Relaxed surfaces of CsLa12Zn6Ge5AsO13 (Pm)

Miller indices refer to the conventional cell with roughly a = 7.2 Å, b = 4.1 Å, c = 50.8 Å, beta = 92.7°. A slab's termination, or an adsorbate's site, needn't be the most stable one. Unless it was free, the lattice is the bulk crystal's, which may come from another functional.

A (001) slab (2 As, 2 Cs, 10 Ge, 24 La, 26 O and 12 Zn atoms), relaxed in r2SCAN with the first 66 atoms held:
76
Lattice="4.1402 0 0 0 7.1668 0 0 0 67.0414" pbc="T T F"
La 0 3.003 13.561
La 2.07 6.551 13.555
O 0 0.608 14.159
O 2.07 4.167 14.185
O 2.07 6.566 15.947
O 0 2.988 15.954
La 0 0.598 16.555
La 2.07 4.178 16.575
Ge 2.07 1.79 18.961
Zn 0 2.985 18.965
Ge 0 5.375 18.964
Zn 2.07 6.569 18.962
La 0 0.596 21.36
La 2.07 4.18 21.36
O 0 2.984 21.971
O 2.07 6.568 21.973
O 0 0.597 23.757
O 2.07 4.18 23.757
La 0 2.985 24.368
La 2.07 6.569 24.369
Zn 0 0.596 26.766
Ge 2.07 1.791 26.766
Zn 2.07 4.18 26.766
Ge 0 5.374 26.766
La 0 2.986 29.163
La 2.07 6.569 29.163
O 0 0.595 29.775
O 2.07 4.179 29.775
O 0 2.987 31.56
O 2.07 6.571 31.56
La 0 0.596 32.172
La 2.07 4.18 32.172
Ge 2.07 1.792 34.569
Zn 0 2.986 34.569
Ge 0 5.375 34.569
Zn 2.07 6.569 34.569
La 0 0.597 36.967
La 2.07 4.18 36.967
O 0 2.987 37.578
O 2.07 6.57 37.578
O 0 0.596 39.363
O 2.07 4.18 39.363
La 0 2.986 39.975
La 2.07 6.569 39.975
Zn 0 0.597 42.37
Ge 2.07 1.791 42.372
Zn 2.07 4.18 42.371
Ge 0 5.374 42.373
La 0 2.985 44.774
La 2.07 6.57 44.768
O 0 0.598 45.377
O 2.07 4.177 45.378
O 0 2.991 47.168
O 2.07 6.565 47.152
La 0 0.591 47.746
La 2.07 4.186 47.743
O 2.07 1.775 49.13
O 0 5.392 49.126
La 0 2.986 50.5
La 2.07 6.574 50.52
O 0 0.604 51.106
O 2.07 4.176 51.087
O 0 3.002 52.859
O 2.07 6.558 52.888
La 0 0.616 53.488
La 2.07 4.165 53.477
Cs 0 3.01 8.438
Zn 0 0.511 11.031
Zn 2.07 4.234 11.114
As 2.07 1.798 11.194
Ge 0 5.346 11.264
Ge 2.07 1.822 55.79
Zn 0 2.936 55.933
As 0 5.371 55.852
Zn 2.07 6.657 56.014
Cs 2.07 4.163 58.605

A (210) slab (8 As, 8 Cs, 40 Ge, 96 La, 104 O and 48 Zn atoms), relaxed in r2SCAN with the first 130 atoms held:
304
Lattice="10.9511 0 0 -1.5397 50.7313 0 0 0 28.9342" pbc="T T F"
Zn 9.032 6.754 12.237
O 2.76 31.328 12.178
Ge 5.108 43.935 12.169
Zn 0.413 20.509 12.251
La 2.761 33.724 12.263
As 9.027 12.772 12.441
O 0.413 23.513 12.356
La 0.414 25.909 12.441
La 2.761 38.515 12.432
O 5.12 50.682 12.42
O 2.761 40.911 12.515
As 6.641 6.623 12.632
La 0.414 30.701 12.609
Zn 2.761 43.916 12.621
Ge 9.018 20.489 12.702
O 0.415 33.096 12.694
O 2.759 46.922 12.724
Zn 6.635 12.643 12.837
Zn 0.414 36.104 12.799
La 2.765 49.285 12.814
O 4.298 1.896 12.923
O 0.415 39.111 12.905
La 4.291 4.285 12.999
O 6.679 15.674 12.994
Ge 9.018 28.289 12.976
La 0.415 41.506 12.989
La 6.672 18.069 13.071
Cs 4.337 9.654 13.24
La 6.671 22.871 13.238
La 0.414 46.302 13.156
O 0.418 48.695 13.244
O 6.672 25.267 13.323
Ge 9.019 36.088 13.251
La 1.954 1.293 13.358
La 4.313 15.055 13.402
Zn 6.671 28.274 13.428
O 1.965 3.651 13.452
Zn 1.927 6.733 13.517
O 4.323 17.446 13.498
O 6.67 31.281 13.532
Ge 9.018 43.886 13.524
Zn 4.325 20.459 13.606
La 6.671 33.676 13.617
O 4.324 23.467 13.71
O 9.008 50.64 13.748
Ge 1.96 12.665 13.763
La 4.324 25.862 13.795
La 6.672 38.468 13.785
O 6.671 40.863 13.869
Ge 10.577 6.636 14.019
La 4.325 30.654 13.963
O 4.326 33.049 14.048
Zn 6.672 43.868 13.975
Ge 1.978 20.445 14.057
O 6.672 46.873 14.081
Zn 4.325 36.056 14.153
La 6.667 49.241 14.159
O 8.216 1.867 14.286
Zn -0.341 12.569 14.265
O -0.378 15.653 14.331
Ge 1.977 28.242 14.33
O 4.325 39.063 14.259
La 4.325 41.459 14.342
La 8.224 4.247 14.38
La -0.371 18.041 14.422
Cs 8.2 9.647 14.542
La 4.325 46.249 14.511
La -0.369 22.823 14.592
Ge 1.978 36.04 14.604
O 4.322 48.632 14.591
La 5.867 1.265 14.715
O -0.369 25.219 14.676
O 5.857 3.632 14.787
La 8.246 15.013 14.783
Zn -0.369 28.226 14.781
Zn 5.902 6.659 14.944
O 8.236 17.405 14.855
O -0.37 31.233 14.886
Ge 1.977 43.84 14.877
Zn 8.234 20.414 14.959
La -0.369 33.629 14.971
As 5.896 12.677 15.149
O 8.234 23.418 15.064
La 8.235 25.814 15.148
La -0.369 38.42 15.139
O 1.989 50.587 15.128
O -0.37 40.816 15.223
As 3.51 6.528 15.34
La 8.235 30.606 15.317
Zn -0.369 43.821 15.329
Ge 5.887 20.394 15.41
O 8.236 33.001 15.402
O -0.371 46.827 15.432
Zn 3.505 12.548 15.545
Zn 8.235 36.009 15.507
La -0.365 49.19 15.522
O 1.167 1.801 15.631
O 8.235 39.016 15.613
La 1.16 4.19 15.707
O 3.549 15.579 15.702
Ge 5.888 28.194 15.684
La 8.235 41.411 15.696
La 3.542 17.974 15.778
Cs 1.206 9.559 15.948
La 3.541 22.776 15.945
La 8.235 46.207 15.864
O 3.541 25.172 16.03
Ge 5.888 35.993 15.958
O 8.238 48.6 15.952
La 9.775 1.198 16.065
La 1.182 14.96 16.11
Zn 3.541 28.179 16.135
O 9.785 3.556 16.16
Zn 9.748 6.638 16.225
O 1.192 17.351 16.205
O 3.54 31.186 16.24
Ge 5.888 43.791 16.231
Zn 1.194 20.364 16.313
La 3.541 33.581 16.325
O 1.193 23.372 16.418
Ge 9.781 12.57 16.471
La 1.194 25.767 16.502
La 3.541 38.373 16.493
O 5.877 50.545 16.456
O 3.541 40.768 16.577
Ge 7.447 6.541 16.726
La 1.194 30.559 16.671
Zn 3.541 43.773 16.683
Ge 9.799 20.35 16.765
O 1.195 32.954 16.756
Cs 7.761 8.667 7.87
Ge 7.739 20.66 8.247
Zn 10.044 20.649 8.363
Cs 3.678 10.326 8.588
Ge 7.355 12.394 8.557
Ge 7.759 36.251 8.801
Zn -0.887 36.242 8.922
O 3.513 2.038 9.08
La 3.389 4.284 9.159
O 5.802 15.909 9.176
La 5.815 18.179 9.16
La 5.858 23.092 9.333
As 1.179 13.067 9.467
La 3.629 15.25 9.5
O 5.897 25.372 9.488
La 1.238 1.338 9.734
O 1.353 3.655 9.718
Zn 9.676 12.836 9.692
O 3.649 17.535 9.657
Zn 3.295 20.596 9.681
O 5.897 31.459 9.703
La 5.87 33.743 9.702
As 9.561 6.474 9.807
Ge 0.975 20.625 9.828
Zn 0.893 6.859 9.907
O 3.729 23.696 9.916
La 3.704 26.005 9.907
Ge 1.467 28.401 9.872
La 5.87 38.69 9.879
O 5.899 40.973 10.046
La 3.696 30.813 10.068
O 3.738 33.125 10.229
Zn 3.321 36.195 10.211
O 8.568 50.721 10.227
O 5.839 47.111 10.309
O 7.266 2.039 10.359
Zn 5.231 6.801 10.365
Ge 0.996 36.189 10.381
O 3.742 39.265 10.447
La 5.897 49.381 10.442
La 7.379 4.336 10.457
La 9.753 18.134 10.52
La 3.698 41.588 10.461
Ge 1.498 44.007 10.465
O 9.644 15.896 10.633
La 3.664 46.45 10.602
La 5.003 1.389 10.739
Zn 7.545 11.524 10.742
La 7.427 15.181 10.696
Zn 7.541 20.559 10.717
La 9.75 23.02 10.682
O 3.655 48.835 10.658
O 5.003 3.776 10.786
O 7.39 17.662 10.822
Zn -0.693 28.368 10.767
Ge 5.216 12.717 10.877
O 9.656 25.254 10.952
O 7.403 23.495 11.051
La 7.452 25.97 11.122
La 9.758 33.705 11.059
Ge 2.866 6.835 11.195
O 9.658 31.46 11.168
La 9.758 38.621 11.232
O 2.48 0.147 11.274
Ge 5.132 20.55 11.275
La 7.45 30.737 11.287
Zn 7.553 36.16 11.267
Zn -0.687 43.982 11.315
Zn 2.619 12.578 11.411
O 7.412 33.212 11.394
Cs 0.103 9.871 11.453
Ge 5.158 28.351 11.514
O 9.659 40.852 11.497
O 2.792 15.69 11.641
O 7.413 39.093 11.602
La 0.355 4.362 11.734
La 2.742 18.105 11.732
La 7.455 41.57 11.677
La -1.27 49.283 11.735
O 0.328 2.049 11.759
Ge 5.148 36.14 11.819
O -1.335 46.96 11.761
La 2.755 22.948 11.89
La 7.433 46.279 11.855
La 8.98 1.382 11.997
La 0.381 15.066 12.008
O 2.778 25.358 12.016
Zn 2.71 28.327 12.012
O 7.351 48.718 12.018
O 8.91 3.747 12.12
O 0.44 17.526 12.159
O 3.639 46.732 16.807
O 5.188 1.721 16.881
Zn 1.244 35.957 16.923
O 1.174 38.926 16.92
La 3.54 49.114 16.883
O 7.516 15.474 16.999
La 1.196 41.335 17.044
La 2.846 1.207 17.148
O 2.925 3.507 17.094
La 5.107 4.175 17.069
Zn 5.146 7.728 17.135
La 7.441 17.931 17.094
Ge 9.758 28.142 17.115
O 1.258 48.404 17.111
O 5.252 17.193 17.21
La 1.219 46.107 17.174
La 5.137 14.917 17.271
La 7.456 22.711 17.259
O 7.496 25.189 17.332
Zn 7.38 12.451 17.389
O 5.252 23.429 17.435
Ge 9.748 35.932 17.422
O 7.494 31.07 17.54
Zn 4.647 20.318 17.612
La 7.456 33.546 17.647
O -0.895 50.309 17.605
La 5.15 25.659 17.702
Zn 7.354 28.123 17.667
Ge -1.184 43.73 17.666
Zn 0.735 12.398 17.842
O 5.248 32.822 17.766
La 7.453 38.316 17.815
La 5.148 30.578 17.875
O 7.501 40.786 17.889
Zn 2.754 6.48 17.972
As 2.994 12.799 17.971
O 5.249 39.032 17.979
O 7.532 46.721 18.089
O 8.957 1.601 18.242
As 0.305 6.252 18.19
O 0.23 15.6 18.179
Zn 4.648 35.914 18.167
La 5.155 41.269 18.244
Zn 7.362 43.744 18.219
La 7.593 49.125 18.151
La 8.956 3.977 18.304
La 0.263 17.901 18.299
La 6.686 1.063 18.421
O 6.804 3.326 18.514
Ge 2.471 20.296 18.465
La 0.26 22.697 18.474
O 0.215 25.019 18.488
La 5.199 46.243 18.5
O 5.293 48.518 18.536
La 9.107 14.935 18.597
Ge 2.96 28.093 18.553
O 9.014 17.214 18.665
Zn 0.635 28.087 18.723
O 0.217 31.157 18.705
O 2.393 50.451 18.65
O 9.009 23.31 18.89
La 0.259 33.47 18.866
La 0.248 38.283 19.029
O 0.224 40.594 19.021
La 9.037 25.594 19.056
Ge 2.487 35.883 19.063
Ge 2.985 43.685 19.113
Cs 8.798 8.825 19.21
La 9.036 30.54 19.232
O 9.009 32.824 19.231
O 0.247 46.785 19.173
La 0.365 49.116 19.155
Ge 4.916 6.902 19.324
Zn 0.657 43.674 19.263
O 9.009 38.916 19.448
La 9.044 41.2 19.601
La 9.105 46.202 19.8
O 9.04 48.46 19.816
Cs 4.769 10.618 19.921
Zn 4.843 28.04 20.012
Ge 7.148 28.031 20.133
Zn 4.876 43.636 20.562
Ge 7.183 43.685 20.684

A (010) slab (6 As, 6 Cs, 30 Ge, 72 La, 78 O and 36 Zn atoms), relaxed in r2SCAN with the first 76 atoms held:
228
Lattice="7.1668 0 0 -2.3527 50.7001 0 0 0 26.7304" pbc="T T F"
O 1.775 0.003 12.33
La 6.574 1.393 12.33
O 4.176 1.961 12.33
O 6.558 3.761 12.33
La 4.165 4.35 12.33
Ge 1.82 6.736 12.33
Zn 6.626 6.792 12.33
Cs 4.235 9.725 12.33
Zn 1.87 12.674 12.33
As -0.549 12.813 12.33
La 4.198 15.128 12.33
O 1.815 15.758 12.33
O 4.214 17.521 12.33
La 1.825 18.148 12.33
Ge -0.562 20.534 12.33
Zn 4.217 20.536 12.33
La 1.828 22.933 12.33
O 4.215 23.546 12.33
O 1.828 25.33 12.33
La 4.216 25.943 12.33
Ge -0.562 28.34 12.33
Zn 1.827 28.339 12.33
La 4.217 30.737 12.33
O 1.826 31.349 12.33
O 4.218 33.134 12.33
La 1.827 33.745 12.33
Ge -0.561 36.143 12.33
Zn 4.217 36.143 12.33
La 1.827 38.54 12.33
O 4.217 39.152 12.33
O 1.827 40.937 12.33
La 4.217 41.549 12.33
Ge -0.562 43.946 12.33
Zn 1.827 43.944 12.33
La 4.217 46.342 12.33
O 1.825 46.951 12.33
O 4.212 48.726 12.33
La 1.833 49.316 12.33
O 5.392 -0.001 14.4
La 2.986 1.373 14.4
O 0.604 1.98 14.4
O 3.002 3.733 14.4
La 0.616 4.361 14.4
As 5.364 6.674 14.4
Zn 2.945 6.816 14.4
Cs 0.58 9.763 14.4
Zn 5.356 12.698 14.4
Ge 2.995 12.752 14.4
La 0.65 15.135 14.4
O 5.422 15.732 14.4
O 0.635 17.528 14.4
La 5.412 18.129 14.4
Zn 0.632 20.538 14.4
Ge 3.023 20.538 14.4
La 5.41 22.934 14.4
O 0.632 23.545 14.4
O 5.411 25.331 14.4
La 0.632 25.942 14.4
Ge 3.021 28.339 14.4
Zn 5.411 28.339 14.4
La 0.633 30.737 14.4
O 5.409 31.349 14.4
O 0.635 33.134 14.4
La 5.411 33.745 14.4
Zn 0.633 36.143 14.4
Ge 3.023 36.143 14.4
La -1.756 38.54 14.4
O 0.634 39.152 14.4
O -1.757 40.937 14.4
La 0.633 41.549 14.4
Zn -1.756 43.943 14.4
Ge 3.021 43.947 14.4
La 0.632 46.347 14.4
O -1.755 46.951 14.4
O 0.638 48.742 14.4
La -1.762 49.32 14.4
Cs 4.362 9.673 7.29
Ge 2.163 6.643 7.722
Ge -0.195 20.53 7.804
Ge -0.926 28.339 7.808
Ge -0.199 36.145 7.808
Ge -0.964 43.989 7.782
As 6.385 12.884 7.93
Zn 1.332 43.945 8.24
O 4.348 1.857 8.304
La 4.289 4.18 8.316
Zn 4.679 20.537 8.262
Zn 1.367 28.34 8.262
Zn 4.676 36.144 8.263
La 4.098 46.537 8.302
O 4.033 48.85 8.313
Zn -0.035 6.822 8.433
Zn 1.468 12.696 8.422
La 4.147 15.172 8.386
La 1.9 18.078 8.363
La 1.897 22.987 8.361
La 4.148 25.887 8.361
La 4.147 30.793 8.361
La 1.896 33.693 8.362
La 1.892 38.604 8.36
La 4.136 41.511 8.362
La 6.608 1.332 8.534
O 6.475 3.609 8.533
O 1.934 15.79 8.465
O 4.115 17.454 8.476
O 4.114 23.598 8.464
O 1.931 25.276 8.463
O 1.93 31.403 8.463
O 4.113 33.081 8.464
O 4.105 39.218 8.466
O 1.918 40.892 8.458
O 1.89 47.092 8.491
La 1.754 49.378 8.521
O -0.538 50.675 8.778
Zn 2.842 6.89 10.058
Cs 0.577 9.765 10.099
Zn 0.548 20.534 10.143
Zn 5.495 28.34 10.145
Zn 0.548 36.146 10.145
Zn -1.697 43.981 10.126
Ge 2.987 43.963 10.135
O 3.047 3.756 10.247
As 5.383 6.694 10.174
Zn 5.456 12.623 10.155
Ge 3.05 12.692 10.184
Ge 3.039 20.534 10.154
Ge 3.007 28.339 10.156
Ge 3.036 36.145 10.156
O -1.811 46.932 10.24
O 5.375 0.011 10.334
La 2.968 1.377 10.317
La 0.634 4.376 10.292
La 0.623 15.138 10.278
O 5.413 15.709 10.306
O 0.64 17.556 10.297
La 5.42 18.132 10.27
La 5.418 22.938 10.266
O 0.639 23.514 10.3
O 5.405 25.359 10.301
La 0.625 25.937 10.264
La 0.625 30.742 10.264
O 5.404 31.319 10.301
O 0.639 33.163 10.301
La 5.419 33.742 10.265
La -1.751 38.552 10.26
O 0.637 39.128 10.302
O -1.766 40.973 10.3
La 0.619 41.552 10.266
La 0.613 46.322 10.27
La -1.733 49.322 10.317
O 0.596 1.996 10.395
O 0.642 48.691 10.401
O 4.171 1.995 16.339
O 4.221 48.688 16.335
O 1.781 0.003 16.396
La 6.546 1.38 16.402
La 4.201 4.368 16.45
La 4.192 15.132 16.441
O 1.813 15.725 16.423
O 4.219 17.56 16.422
O 4.223 23.516 16.429
O 1.821 25.359 16.428
O 1.821 31.32 16.429
O 4.223 33.164 16.43
O 4.22 39.129 16.428
O 1.818 40.975 16.432
La 1.852 49.314 16.413
O 6.615 3.765 16.488
As -0.546 12.77 16.523
La 1.835 18.134 16.475
La 1.837 22.936 16.465
La 4.208 25.936 16.466
La 4.208 30.742 16.466
La 1.835 33.742 16.465
La 1.832 38.552 16.47
La 4.202 41.553 16.464
La 4.2 46.317 16.46
O 1.771 46.931 16.493
Ge 1.788 6.762 16.577
Zn 6.554 6.814 16.607
Cs 4.282 9.682 16.621
Ge -0.544 20.531 16.576
Zn 4.135 20.53 16.586
Ge -0.577 28.34 16.574
Zn 1.911 28.339 16.586
Ge -0.547 36.146 16.574
Zn 4.131 36.147 16.586
Ge -0.596 43.966 16.597
Zn 1.886 43.983 16.605
Zn 2.014 12.543 16.654
O 3.034 50.692 17.95
La 3.038 1.311 18.2
O 2.917 3.597 18.237
O 5.535 15.786 18.226
O -1.688 47.093 18.239
La -1.825 49.377 18.203
Zn 3.373 6.777 18.337
Zn 4.873 12.637 18.254
La 0.568 15.16 18.347
O 0.541 17.455 18.28
O 0.531 23.597 18.267
O 5.515 25.276 18.266
O 5.514 31.404 18.267
O 0.529 33.081 18.266
O 0.522 39.218 18.264
O -1.665 40.894 18.273
O 0.77 1.86 18.414
La 0.714 4.164 18.408
La 5.49 18.063 18.365
La 5.48 22.985 18.368
La 0.564 25.885 18.369
La 0.564 30.793 18.369
La 5.479 33.693 18.369
La -1.692 38.604 18.37
La 0.553 41.511 18.369
La 0.515 46.535 18.43
O 0.453 48.858 18.421
Zn 1.099 20.537 18.471
Zn 4.95 28.339 18.467
Zn 1.092 36.144 18.467
Zn 4.918 43.945 18.494
As 5.621 6.533 18.831
Ge 3.392 20.534 18.924
Ge 2.657 28.34 18.922
Ge 3.384 36.147 18.923
Ge 2.62 43.994 18.95
Ge 2.682 12.769 18.987
Cs 0.492 9.73 19.439

A (001) slab (4 As, 4 Cs, 20 Ge, 48 La, 52 O and 24 Zn atoms), relaxed in r2SCAN with the first 132 atoms held:
152
Lattice="7.1668 0 0 0 8.2803 0 0 0 67.0801" pbc="T T F"
La 3.003 0 13.561
La 6.551 2.07 13.555
La 3.003 4.14 13.561
La 6.551 6.21 13.555
O 0.608 0 14.159
O 4.167 2.07 14.185
O 0.608 4.14 14.159
O 4.167 6.21 14.185
O 6.566 2.07 15.947
O 6.566 6.21 15.947
O 2.988 0 15.954
O 2.988 4.14 15.954
La 0.598 0 16.555
La 4.178 2.07 16.575
La 0.598 4.14 16.555
La 4.178 6.21 16.575
Zn 2.985 0 18.965
Ge 5.375 0 18.964
Ge 1.79 2.07 18.961
Zn 6.569 2.07 18.962
Zn 2.985 4.14 18.965
Ge 5.375 4.14 18.964
Ge 1.79 6.21 18.961
Zn 6.569 6.21 18.962
La 0.596 0 21.36
La 4.18 2.07 21.36
La 0.596 4.14 21.36
La 4.18 6.21 21.36
O 2.984 0 21.971
O 6.568 2.07 21.973
O 2.984 4.14 21.971
O 6.568 6.21 21.973
O 0.597 0 23.757
O 4.18 2.07 23.757
O 0.597 4.14 23.757
O 4.18 6.21 23.757
La 2.985 0 24.368
La 6.569 2.07 24.369
La 2.985 4.14 24.368
La 6.569 6.21 24.369
Zn 0.596 0 26.766
Ge 5.374 0 26.766
Ge 1.791 2.07 26.766
Zn 4.18 2.07 26.766
Zn 0.596 4.14 26.766
Ge 5.374 4.14 26.766
Ge 1.791 6.21 26.766
Zn 4.18 6.21 26.766
La 2.986 0 29.163
La 6.569 2.07 29.163
La 2.986 4.14 29.163
La 6.569 6.21 29.163
O 0.595 0 29.775
O 4.179 2.07 29.775
O 0.595 4.14 29.775
O 4.179 6.21 29.775
O 2.987 0 31.56
O 6.571 2.07 31.56
O 2.987 4.14 31.56
O 6.571 6.21 31.56
La 0.596 0 32.172
La 4.18 2.07 32.172
La 0.596 4.14 32.172
La 4.18 6.21 32.172
Zn 2.986 0 34.569
Ge 5.375 0 34.569
Ge 1.792 2.07 34.569
Zn 6.569 2.07 34.569
Zn 2.986 4.14 34.569
Ge 5.375 4.14 34.569
Ge 1.792 6.21 34.569
Zn 6.569 6.21 34.569
La 0.597 0 36.967
La 4.18 2.07 36.967
La 0.597 4.14 36.967
La 4.18 6.21 36.967
O 2.987 0 37.578
O 6.57 2.07 37.578
O 2.987 4.14 37.578
O 6.57 6.21 37.578
O 0.596 0 39.363
O 4.18 2.07 39.363
O 0.596 4.14 39.363
O 4.18 6.21 39.363
La 2.986 0 39.975
La 6.569 2.07 39.975
La 2.986 4.14 39.975
La 6.569 6.21 39.975
Zn 0.597 0 42.37
Ge 5.374 0 42.373
Ge 1.791 2.07 42.372
Zn 4.18 2.07 42.371
Zn 0.597 4.14 42.37
Ge 5.374 4.14 42.373
Ge 1.791 6.21 42.372
Zn 4.18 6.21 42.371
La 2.985 0 44.774
La 6.57 2.07 44.768
La 2.985 4.14 44.774
La 6.57 6.21 44.768
O 0.598 0 45.377
O 4.177 2.07 45.378
O 0.598 4.14 45.377
O 4.177 6.21 45.378
O 2.991 0 47.168
O 6.565 2.07 47.152
O 2.991 4.14 47.168
O 6.565 6.21 47.152
La 0.591 0 47.746
La 4.186 2.07 47.743
La 0.591 4.14 47.746
La 4.186 6.21 47.743
O 5.392 0 49.126
O 1.775 2.07 49.13
O 5.392 4.14 49.126
O 1.775 6.21 49.13
La 2.986 0 50.5
La 6.574 2.07 50.52
La 2.986 4.14 50.5
La 6.574 6.21 50.52
O 0.604 0 51.106
O 4.176 2.07 51.087
O 0.604 4.14 51.106
O 4.176 6.21 51.087
O 3.002 0 52.859
O 6.558 2.07 52.888
O 3.002 4.14 52.859
O 6.558 6.21 52.888
La 0.616 0 53.488
La 4.165 2.07 53.477
La 0.616 4.14 53.488
La 4.165 6.21 53.477
Cs 2.894 0 8.352
Zn 0.567 4.14 10.928
Zn 0.519 0 11.033
Zn 4.204 2.109 10.98
Zn 4.204 6.171 10.98
Ge 5.329 0 11.195
As 1.795 2.065 11.242
As 1.795 6.215 11.242
Ge 5.387 4.14 11.273
As 5.35 0 55.773
Ge 1.824 2.08 55.832
Ge 1.824 6.2 55.832
Zn 2.912 0 55.928
Zn 2.962 4.14 55.941
As 5.383 4.14 55.889
Zn 6.642 2.038 55.957
Zn 6.642 6.242 55.957
Cs 4.213 1.933 58.696
Cs 4.213 6.348 58.696
Cs 0.619 4.14 58.787
